Relaxed structures: amorphous As10Te56Se34

A learned potential made each cell by melting and quenching, and DFT then relaxed it at 0 K.

A cell of the glass, with its volume free (10 As, 34 Se and 56 Te atoms), relaxed in r2SCAN+rVV10:
100
Lattice="14.9889 0 0 0 14.9889 0 0 0 14.9889" pbc="T T T"
Se 1.319 1.711 0.003
Te 14.844 12.326 0.035
Te 10.716 5.13 0.086
Te 0.373 9.403 0.291
As 4.433 3.136 0.391
Se 8.936 3.358 0.987
Te 6.722 13.125 1.122
Se 12.425 11.92 1.218
Te 3.498 6.33 1.283
Se 1.835 14.944 1.414
Te 0.723 6.647 1.601
As 7.299 4.943 1.712
Te 7.561 10.552 1.861
Te 12.492 0.175 1.955
Se 3.874 10.139 2.163
Se 11.246 8.817 2.266
Se 5.687 3.318 2.448
Te 8.513 14.677 2.516
As 1.482 9.97 2.617
Se 12.406 2.603 2.84
Se 0.814 12.237 2.826
Te 1.039 3.735 3.245
Te 12.558 6.809 3.234
Se 8.074 5.247 4.001
Te 9.435 8.618 4.11
As 6.606 0.458 4.248
Se 0.945 1.333 4.167
Te 6.56 7.307 4.225
Te 10.277 2.242 4.349
Te 3.535 1.319 4.367
Te 8.562 11.202 4.429
Te 4.243 10.301 4.665
Te 3.732 13.095 4.716
Se 13.758 8.629 4.75
Te 14.047 4.526 5.019
Se 11.572 12.655 4.979
Te 1.221 7.88 5.279
Se 4.493 6.305 5.514
Se 13.665 13.642 5.523
Se 6.073 13.578 5.666
Te 0.189 11.576 5.808
Se 7.834 1.538 5.954
Se 11.619 0.964 6.138
Te 3.804 2.861 6.68
Te 0.718 5.748 6.943
Se 9.693 5.416 7.205
Te 11.962 8.826 7.214
Te 10.819 11.877 7.266
Te 1.691 14.256 7.284
As 5.021 7.704 7.429
Te 12.231 5.954 7.473
As 8.704 7.579 7.48
As 12.128 2.78 7.664
Te 8.865 14.497 7.943
Se 7.614 10.858 7.997
Se 3.468 0.862 8.32
Se 14.426 2.409 8.291
Te 5.026 11.14 8.335
Te 14.601 10.776 8.456
Se 6.814 6.551 8.586
Se 3.301 7.024 8.912
Te 8.831 2.146 8.951
Te 14.617 0.024 9.141
Se 10.222 8.391 9.302
Te 1.974 11.895 9.536
Te 5.394 13.626 9.554
Te 4.243 4.608 9.699
Se 11.197 2.196 9.836
Se 14.278 7.08 10.144
Te 10.326 13.443 10.12
Te 8.486 10.318 10.343
Te 1.661 3.993 10.762
Te 5.711 1.882 10.875
Te 12.325 5.968 11.507
Se 8.549 4.552 11.637
Te 1.291 6.673 11.603
Se 13.406 10.167 11.587
Se 4.388 9.58 11.66
Te 1.848 10.072 11.733
Te 6.608 12.355 11.787
Te 13.598 3.419 12.093
Te 7.721 6.909 12.262
Te 13.775 12.51 12.343
Te 2.634 14.193 12.29
Te 8.684 14.155 12.268
As 3.822 1.566 12.733
As 7.262 2.906 12.92
Te 11.096 9.438 13.058
Te 14.501 0.767 13.293
Se 5.705 4.516 13.807
Se 7.034 9.653 13.896
Te 13.172 6.944 14
Se 3.947 7.315 13.981
As 4.676 9.667 14.041
Te 10.778 11.852 14.29
Te 11.873 0.866 14.391
Se 5.276 0.973 14.568
Te 14.593 4.63 14.676
Te 8.99 7.293 14.776
Te 3.017 13.126 14.765

A cell of the glass, with its volume free (10 As, 34 Se and 56 Te atoms), relaxed in r2SCAN+rVV10:
100
Lattice="14.9062 0 0 0 14.9062 0 0 0 14.9062" pbc="T T T"
Se 7.735 8.646 0.21
Te 8.354 13.828 0.331
Se 0.823 7.607 0.407
Te 13.717 12.165 0.452
Te 1.952 2.502 0.991
As 2.242 9.612 1.112
Te 13.473 8.502 1.217
Te 7.273 1.298 1.423
Se 4.412 8.463 1.378
Te 6.988 5.777 1.526
Te 5.117 3.768 1.796
Se 2.75 12.345 1.822
Se 10.717 11.532 2.039
Te 4.954 14.748 2.06
Te 13.95 14.458 2.162
Te 12.478 5.935 2.307
Te 10.511 14.071 2.403
Te 6.681 12.14 2.501
Te 9.922 8.184 2.803
Te 9.083 4.302 2.958
Te 0.114 5.318 3.026
Se 11.302 2.323 3.158
Te 14.303 9.798 3.529
Te 1.492 14.388 3.535
Te 8.793 10.726 3.619
Te 0.1 1.922 4.189
Te 3.8 4.185 4.246
Se 12.562 13.669 4.184
Te 3.471 6.998 4.394
Se 4.699 0.592 4.537
Te 2.503 10.215 4.55
Se 5.929 7.678 4.577
Te 12.344 1.649 5.347
Se 8.873 5.184 5.33
Te 0.055 6.868 5.305
Te 10.234 7.477 5.459
As 6.619 14.425 5.625
Se 7.859 1.583 6.049
Te 4.801 10.951 6.099
Te 0.609 11.796 6.084
Se 9.91 13.372 6.205
Se 11.811 10.354 6.309
Te 12.251 4.248 6.667
Te 0.116 4.59 6.991
Te 6.443 7.505 7.096
As 3.479 13.157 7.095
Te 3.48 4.92 7.456
Se 13.913 13.85 7.46
Te 1.605 0.908 7.605
Te 4.055 2.181 7.76
Se 8.39 10.613 7.836
As 10.534 11.769 7.83
Se 5.609 14.164 7.829
Te 9.238 0.67 8.003
Te 13.105 8.811 7.955
Te 4.309 8.924 8.036
Te 0.57 10.344 8.441
Te 9.798 6.605 8.572
Te 12.23 1.808 9.023
Se 2.808 12.397 9.212
As 6.637 3.517 9.289
As 13.134 12.7 9.297
Te 14.863 6.368 9.644
Te 8.636 8.991 9.747
Se 8.789 2.81 9.829
Te 2.758 6.137 9.828
Te 1.143 0.856 10.332
Se 6.467 5.715 10.27
Se 11.559 5.901 10.306
Se 11.765 14.523 10.343
Se 14.26 2.658 10.404
Se 5.162 11.532 10.784
Se 4.991 2.65 10.952
Te 11.714 9.867 11.112
Te 8.636 13.123 11.085
Se 6.751 14.889 11.272
Te 0.066 12.741 11.454
As 4.619 13.741 11.581
Se 10.474 5.024 12.238
Se 0.41 7.217 12.168
Te 14.273 10.093 12.23
Te 7.212 11.111 12.313
Te 0.787 4.681 12.734
Se 4.886 7.242 12.828
Te 6.886 5.599 12.87
Te 6.32 2.803 13.086
As 9.117 8.332 13.111
Te 12.844 13.786 13.21
Te 9.817 0.604 13.314
Se 10.507 10.273 13.409
Se 2.515 10.406 13.736
Se 10.722 6.709 13.909
Se 4.826 13.399 13.993
Se 0.834 1.205 14.059
As 5.487 9.171 14.24
Te 13.088 2.099 14.263
As 2.497 12.801 14.377
Se 13.86 4.597 14.551
Te 3 4.754 14.579
Te 10.182 2.937 14.783

A cell of the glass, with its volume free (10 As, 34 Se and 56 Te atoms), relaxed in r2SCAN+rVV10:
100
Lattice="14.8597 0 0 0 14.8597 0 0 0 14.8597" pbc="T T T"
Se 11.578 8.838 0.081
Te 10.81 12.721 0.089
Te 12.622 14.852 0.116
Se 5.518 7.893 0.263
Se 11.894 5.431 0.411
Se 1.042 5.165 0.628
Se 2.26 9.87 0.72
As 3.298 2.958 0.853
Te 5.439 1.313 1.015
Te 10.578 3.351 1.16
Se 14.12 11.017 1.161
Te 6.897 12.629 1.439
Te 8.992 14.575 1.574
Te 8.207 4.575 1.846
Te 1.422 0.207 2.147
Te 8.707 8.943 2.14
Se 4.598 4.484 2.18
As 12.407 9.743 2.214
Te 6.179 7.726 2.749
Te 13.585 0.086 2.763
Te 3.052 6.451 2.763
Se 2.914 12.989 2.772
Se 13.756 7.815 2.944
Se 5.526 0.333 3.371
Te 1.82 2.754 3.984
As 1.13 10.636 3.955
Te 8.586 11.009 3.951
Te 12.517 3.746 4.127
Te 10.975 6.175 4.074
Te 5.225 10.377 4.266
Te 10.285 14.466 4.273
Se 8.749 5.033 4.546
Te 7.322 1.669 4.849
Se 12.134 12.656 4.846
Se 2.956 9.251 4.854
Te 1.863 5.404 5.12
Te 14.296 9.008 5.134
As 2.804 13.677 5.083
Te 14.637 1.584 5.625
Se 0.821 12.342 5.637
Te 9.856 9.325 5.845
Se 5.693 3.42 5.869
Se 4.852 12.566 5.855
Te 13.266 5.307 6.365
Te 3.807 1.936 6.725
Te 10.572 2.23 6.729
Te 11.432 11.359 6.898
Se 8.96 13.464 7.083
As 7.266 0.318 7.299
Se 5.971 8.133 7.445
Te 7.789 6.289 7.609
Te 0.483 3.578 7.653
Te 3.347 10.719 7.656
Te 12.555 0.491 7.997
Te 10.962 4.954 8.018
Se 8.618 1.966 8.442
Se 1.507 8.858 8.386
Te 3.624 5.501 8.488
Te 11.188 7.833 8.641
Se 7.62 10.736 8.9
Te 14.713 12.997 9.026
Te 2.063 14.756 9.047
Se 4.624 1.584 9.151
As 4.707 7.951 9.496
As 8.324 12.955 9.47
Te 13.682 6.894 9.57
Se 1.504 5.142 9.84
Te 13.385 2.369 9.929
Te 3.919 12.274 9.873
Te 8.655 7.101 10.132
Te 5.365 4.105 10.154
As 1.165 10.018 10.417
Te 10.862 12.521 10.36
Te 5.955 10.308 10.804
Se 6.073 6.692 11.083
Se 14.001 8.854 11.153
Te 7.286 1.578 11.506
Se 10.529 10.406 11.746
Te 13.989 13.41 11.713
Te 11.682 1.544 11.978
As 2.749 2.277 12.047
Se 13.949 4.846 11.992
Se 2.748 8.881 11.997
Te 9.472 3.332 12.202
Te 4.253 0.033 12.272
Se 7.32 12.657 12.464
Te 11.202 5.926 12.814
Se 0.964 12.039 12.86
Te 8.706 14.746 13.169
Se 4.097 3.667 13.541
Se 1.047 1.463 13.562
Se 8.891 7.031 13.593
Te 12.643 10.811 13.619
Te 7.289 5.07 13.776
Se 2.075 6.384 13.777
As 1.15 8.654 13.763
Te 2.804 13.448 14.04
Te 14.278 3.466 14.083
Te 8.056 10.978 14.398
Te 4.671 10.276 14.802

A cell of the glass, with its volume free (10 As, 34 Se and 56 Te atoms), relaxed in r2SCAN+rVV10:
100
Lattice="14.9957 0 0 0 14.9957 0 0 0 14.9957" pbc="T T T"
Te 8.068 12.925 0.516
Se 12.993 6.117 0.824
Te 7.666 0.661 0.899
Te 13.091 1.281 0.945
Te 12.293 13.553 0.866
Se 3.146 6.851 1.067
Te 14.083 9.729 1.246
Se 4.414 10.679 1.164
Te 11.326 10.395 1.407
Te 10.931 4.814 1.776
Te 4.599 3.267 1.934
Te 7.669 3.638 1.938
Te 5.412 6.808 2.246
Se 1.872 3.29 2.307
Se 7.659 9.658 2.344
Te 1.925 8.589 2.501
As 13.232 7.683 2.634
Te 4.933 0.604 2.76
Te 1.755 0.835 2.899
Te 2.182 12.468 3.07
Se 14.091 1.156 3.261
As 5.547 10.328 3.292
Te 10.814 1.978 3.354
Te 9.885 6.56 3.687
Se 0.316 7.039 3.73
Se 6.212 12.612 3.995
Te 10.519 14.067 3.95
Te 4.948 4.987 4.37
Te 14.893 12.322 4.504
Se 11.744 9.799 4.85
Te 7.372 1.782 4.943
As 9.478 10.713 4.919
Se 9.641 3.017 5.4
Se 8.201 8.678 5.448
Se 11.806 6.599 5.48
As 4.444 13.286 5.567
Se 3.363 2.201 5.873
Te 8.629 14.095 5.981
Se 3.474 11.152 6.067
Te 12.392 4.227 6.184
Te 3.479 7.723 6.283
Te 0.122 10.271 6.426
Te 1.016 14.382 6.41
Se 5.707 6.538 6.45
Se 12.567 0.265 6.708
Se 12.654 10.834 6.818
Te 1.832 5.083 6.886
Se 9.547 11.684 7.088
Te 5.75 2.1 7.468
As 2.129 1.57 7.784
Se 0.314 3.078 7.772
Te 9.125 7.994 7.752
Te 10.404 0.719 7.928
Te 5.873 13.571 7.918
Se 0.06 6.575 7.977
Se 6.389 11.027 8.247
Te 13.996 13.684 8.267
As 3.999 11.002 8.424
Te 8.73 4.583 8.536
Se 3.151 8.712 8.603
Te 11.444 4.219 8.846
Se 7.865 2.201 9.226
Te 6.749 7.893 9.202
Se 12.107 7.699 9.275
Te 10.71 13.146 9.682
Te 3.972 2.353 9.868
Te 1.828 12.803 10.174
Te 13.732 1.051 10.276
As 12.594 9.853 10.387
Te 0.712 6.55 10.47
Se 10.418 10.679 10.689
As 1.013 3.826 11.066
Te 5.703 4.171 11.153
As 13.008 6.593 11.182
Te 1.237 0.328 11.285
Te 0.718 10.48 11.32
Se 7.471 9.074 11.353
Te 7.678 14.9 11.754
Se 13.936 3.078 12.023
Te 10.444 14.736 11.993
Se 9.194 6.794 12.078
Te 4.663 12.296 12.062
Se 4.446 14.989 12.068
Te 3.82 5.87 12.284
Te 4.768 9.221 12.317
Te 10.737 4.637 12.405
Se 13.018 8.597 12.469
Te 7.421 12.326 12.847
As 8.661 3.065 12.96
Se 1.986 4.308 13.22
Te 2.071 9.564 13.51
Te 13.743 12.827 13.63
Se 10.264 9.958 14.165
Te 7.322 4.808 14.489
Te 9.133 7.553 14.527
Se 1.161 12.783 14.489
Se 9.796 1.705 14.59
Te 4.357 0.296 14.662
Te 1.541 0.335 14.861
Te 6.328 9.249 14.93

A cell of the glass, with its volume free (10 As, 34 Se and 56 Te atoms), relaxed in r2SCAN+rVV10:
100
Lattice="14.9535 0 0 0 14.9535 0 0 0 14.9535" pbc="T T T"
Te 6.726 6.494 0.007
Se 3.817 10.812 0.169
As 5.95 11.971 0.325
Se 14.725 1.095 0.357
Se 8.634 3.467 0.364
Te 1.444 13.847 1.081
Se 13.68 10.475 1.218
Te 14.239 6.62 1.319
As 11.309 0.623 1.445
Te 2.33 5.067 1.537
Se 12.245 13.341 1.45
Te 8.773 14.889 1.648
Te 4.605 3.515 1.665
Te 6.989 9.058 1.828
Te 10.569 4.144 1.851
Te 11.755 8.794 1.885
Se 9.85 10.53 1.955
Se 4.566 8.275 2.19
Te 3.287 11.872 2.422
Se 9.798 6.402 2.752
Se 3.667 1.733 3.349
As 14.561 11.076 3.339
Te 6.809 11.244 3.747
Te 0.983 14.639 3.669
Te 5.474 0.032 3.795
Te 14.834 2.911 3.845
Te 13.298 13.516 3.827
Te 6.559 4.595 3.917
Te 14.094 5.627 3.989
Se 9.519 14.46 4.081
Te 2.165 6.274 4.228
Te 5.047 6.966 4.367
Se 9.207 10.526 4.37
Se 13.133 9.711 4.709
As 8.853 1.671 4.924
Te 12.535 1.951 4.983
As 10.224 5.41 4.982
Se 6.679 1.016 5.809
Se 8.055 5.414 5.986
Se 11.338 7.286 6.064
Te 2.898 11.576 6.151
Se 3.361 3.479 6.655
Te 14.37 10.583 6.823
Te 5.451 12.395 6.889
Te 1.348 7.844 6.98
Se 13.053 12.883 7.018
Se 9.789 1.459 7.116
Te 3.912 8.9 7.08
Te 8.841 10.575 7.293
Te 11.97 3.471 7.377
Te 1.148 0.048 7.535
Te 3.772 1.121 7.503
Se 5.241 6.473 7.522
Te 9.428 13.462 7.507
Te 13.959 5.485 7.559
Te 9.779 7.708 8.107
As 4.123 4.712 8.676
Te 1.787 12.468 8.746
Se 6.262 3.577 8.955
Se 7 10.224 9.034
Se 0.625 4.241 9.125
Te 13.251 0.884 9.226
Se 6.79 0.06 9.398
Te 9.93 5.148 9.366
Te 4.66 13.38 9.485
Te 13.079 13.029 9.671
Te 1.925 9.314 9.794
As 5.267 1.759 10.14
Te 10.106 13.418 10.124
Se 14.314 9.402 10.419
Te 10.972 1.563 10.74
Te 7.949 8.441 10.703
Te 10.855 9.204 10.86
Se 5.481 7.082 10.991
Te 0.891 5.916 11.063
Te 11.831 5.983 11.168
Te 1.535 1.148 11.426
Se 12.624 3.475 11.648
Se 8.142 3.976 11.707
Te 1.69 13.397 11.803
Se 2.706 10.228 12.167
Se 4.15 4.049 12.502
As 6.126 14.02 12.684
Te 6.397 2.377 12.834
Te 13.58 13.03 12.784
Te 14.112 8.807 12.928
Se 6.854 11.738 13.022
Se 8.179 0.27 13.076
Te 5.188 8.137 13.224
As 13.636 0.798 13.264
Te 0.674 4.323 13.33
As 9.687 4.611 13.447
Te 1.861 8.176 13.46
Te 10.865 10.068 13.495
Te 3.197 1.96 13.562
Te 10.838 12.904 13.576
Se 8.991 6.904 13.89
Se 11.247 0.926 13.992
Te 13.106 4.745 14.444
Se 5.071 14.215 14.864

A cell of the glass, with its volume free (10 As, 34 Se and 56 Te atoms), relaxed in r2SCAN+rVV10:
100
Lattice="14.9382 0 0 0 14.9382 0 0 0 14.9382" pbc="T T T"
Se 8.73 9.634 0.323
Se 9.863 4.28 0.405
Te 7.46 14.533 0.413
Se 4.882 14.364 0.635
Se 12.006 8.585 0.895
Te 6.523 6.823 0.989
Se 2.305 6.485 1.063
As 4.941 12.024 1.117
Te 14.178 1.496 1.213
Se 2.532 2.657 1.282
Se 11.352 12.204 1.308
Te 4.146 4.808 1.53
As 9.807 7.633 1.542
Se 14.321 12.604 1.544
Te 1.562 13.997 1.524
Te 11.459 1.011 1.9
Se 2.869 11.895 2.319
As 14.81 4.6 2.553
Te 8.084 0.397 3.023
Se 12.782 5.914 2.972
Te 9.256 11.958 2.971
Se 0.394 8.859 3.073
Te 6.467 2.641 3.403
Te 3.959 8.91 3.51
Se 14.25 2.511 3.612
Te 8.347 4.704 3.595
Se 9.737 7.7 3.842
Se 6.461 9.245 4.094
Se 12.234 9.938 4.234
Te 6.491 11.81 4.286
Te 2.565 1.229 4.45
As 14.557 10.713 4.373
Se 13.605 14.162 4.406
As 14.153 7.185 4.479
Se 0.912 5.5 4.567
As 10.922 11.77 5.106
Se 3.133 10.569 5.266
Te 4.869 0.036 5.371
Te 4.33 5.082 5.676
Se 6.495 6.367 5.702
Te 0.869 13.784 5.788
Te 9.486 3.606 5.929
Se 11.974 14.785 6.028
Te 9.398 10.235 6.64
Se 14.753 9.687 6.742
Te 2.073 2.547 6.994
Te 2.326 8.908 7.04
Te 7.398 12.098 6.997
Te 11.897 7.062 7.112
Te 6.048 8.396 7.339
Te 3.765 13.294 7.301
Te 12.998 1.726 7.384
Te 9.433 5.921 7.381
Se 9.038 0.17 7.665
Te 4.617 3.125 7.674
Te 14.516 12.291 7.865
Se 0.667 6.479 8.323
Te 10.013 2.135 8.971
Te 14.65 0.122 9.132
Te 11.521 10.032 9.502
Te 2.16 11.295 9.545
Te 3.963 0.095 9.588
Te 13.293 6.683 9.595
Te 6.173 6.875 9.654
Te 11.577 12.735 9.655
Te 8.759 13.501 9.803
Se 0.884 3.167 10.015
Se 7.802 2.894 10.151
Te 2.038 5.471 10.246
Te 4.865 10.662 10.35
Te 13.287 3.761 10.568
Se 10.316 6.737 10.621
Se 4.073 7.954 10.718
Te 5.844 13.427 10.943
Te 8.003 9.698 11.079
Se 13.542 9.614 11.177
Te 12.594 0.891 11.337
Te 1.504 13.356 11.306
Se 10.443 4.571 11.683
Se 4.991 1.435 12.238
Te 7.734 1.662 12.441
Te 13.964 11.983 12.424
Te 8.387 11.971 12.55
Te 4.272 3.867 12.654
Te 1.722 8.837 12.726
Te 9.536 8.073 12.808
Se 10.557 1.807 12.991
Te 14.372 0.115 13.289
Te 5.32 7.495 13.376
As 1.769 6.183 13.6
Te 1.869 3.074 13.787
As 11.2 5.58 13.79
Se 4.325 11.355 13.793
Se 14.382 6.713 13.925
Se 13.317 4.601 14.447
Te 7.504 4.473 14.48
As 3.613 9.19 14.533
As 10.956 10.364 14.604
Te 10.763 14.493 14.641
Te 0.029 10.743 14.772
